Relaxed structures: Amm2 BaTiO3(010) on Fd-3m Ge(110)

1 cell of BaTiO3(010) on 1 of Ge(110), with [100] along [1-10]; the film is strained by +0.7% and −0.4% in the plane and +0.4% along its normal. The learned potential PET-MAD placed the film on the substrate, for up to three pairs of terminations. DFT then relaxed up to 6 Å on each side of the interface, with the rest of the substrate held and the rest of the film rigid, and the same atoms of each slab alone.

The interface (7 Ba, 22 Ge, 2 H, 21 O and 7 Ti atoms), relaxed in r2SCAN+rVV10:
59
Lattice="4.0008 0 0 0 5.658 0 0 0 56" pbc="T T F"
H 0.011 1.942 6.812
H 2.002 5.136 6.808
Ge 0.004 2.852 8.054
Ge 2.004 4.229 8.053
Ge 2.004 0.001 10.025
Ge 0.004 1.418 10.025
Ge 0.002 2.829 12.027
Ge 2.003 4.246 12.027
Ge 2 0 14.028
Ge 0 1.415 14.028
Ge 0 2.829 16.028
Ge 2 4.244 16.028
Ge 2 0 18.029
Ge 0 1.415 18.029
Ge 0 2.829 20.029
Ge 2 4.244 20.029
Ge 2 0 22.03
Ge 0 1.415 22.03
Ge 0.005 2.832 24.015
Ge 2.006 4.25 24.057
Ge 2.011 0.033 26.049
Ge 0.01 1.447 26.035
Ge 2.013 4.081 27.942
Ge 0.013 2.654 28.137
O 2.009 4.905 29.657
Ba 3.957 0.764 30.84
O 0.035 3.61 31.147
Ti 1.888 3.767 31.161
O 2.011 2.126 32.278
O 1.996 5.036 32.433
O 0.02 0.843 33.791
Ti 1.906 0.944 33.822
Ba 3.953 3.703 33.873
O 1.98 2.255 35.159
O 1.979 5.099 35.249
Ba 3.972 0.918 36.657
O 3.971 3.67 36.656
Ti 1.971 3.832 36.658
O 1.97 2.213 38.096
O 1.972 5.041 38.06
O 3.971 0.841 39.501
Ti 1.971 1.003 39.502
Ba 3.972 3.747 39.502
O 1.972 2.212 40.905
O 1.97 5.042 40.941
Ba 3.972 0.918 42.347
O 3.971 3.67 42.346
Ti 1.971 3.832 42.347
O 1.972 5.041 43.75
O 1.97 2.213 43.785
Ba 3.975 3.715 45.148
O 3.967 0.839 45.202
Ti 1.98 0.987 45.209
O 1.969 5.044 46.516
O 1.968 2.142 46.66
Ti 1.981 3.932 47.936
O 3.966 3.561 48.015
Ba 3.976 0.882 48.139
O 1.97 5.138 49.183

The strained slab of Amm2 BaTiO3(010) alone (7 Ba, 21 O and 7 Ti atoms), relaxed in r2SCAN+rVV10:
35
Lattice="4.0008 0 0 0 5.658 0 0 0 33.6" pbc="T T F"
O 1.982 5.143 7.131
Ba 3.976 0.871 8.171
O 3.988 3.563 8.297
Ti 1.979 3.926 8.369
O 1.99 2.134 9.627
O 1.992 5.035 9.795
O 0.018 0.835 11.094
Ti 1.911 0.983 11.091
Ba 3.969 3.711 11.148
O 1.987 2.244 12.478
O 1.985 5.069 12.583
Ba 3.98 0.906 13.953
O 3.979 3.658 13.952
Ti 1.98 3.82 13.954
O 1.978 2.202 15.392
O 1.98 5.03 15.356
O 3.979 0.829 16.797
Ti 1.98 0.991 16.799
Ba 3.98 3.735 16.798
O 1.98 2.201 18.201
O 1.978 5.031 18.237
Ba 3.98 0.906 19.643
O 3.979 3.658 19.642
Ti 1.98 3.82 19.643
O 1.98 5.03 21.046
O 1.978 2.202 21.082
Ba 3.983 3.703 22.444
O 3.975 0.827 22.498
Ti 1.989 0.975 22.505
O 1.977 5.032 23.812
O 1.976 2.13 23.957
Ti 1.989 3.92 25.232
O 3.974 3.549 25.312
Ba 3.984 0.87 25.436
O 1.979 5.126 26.48
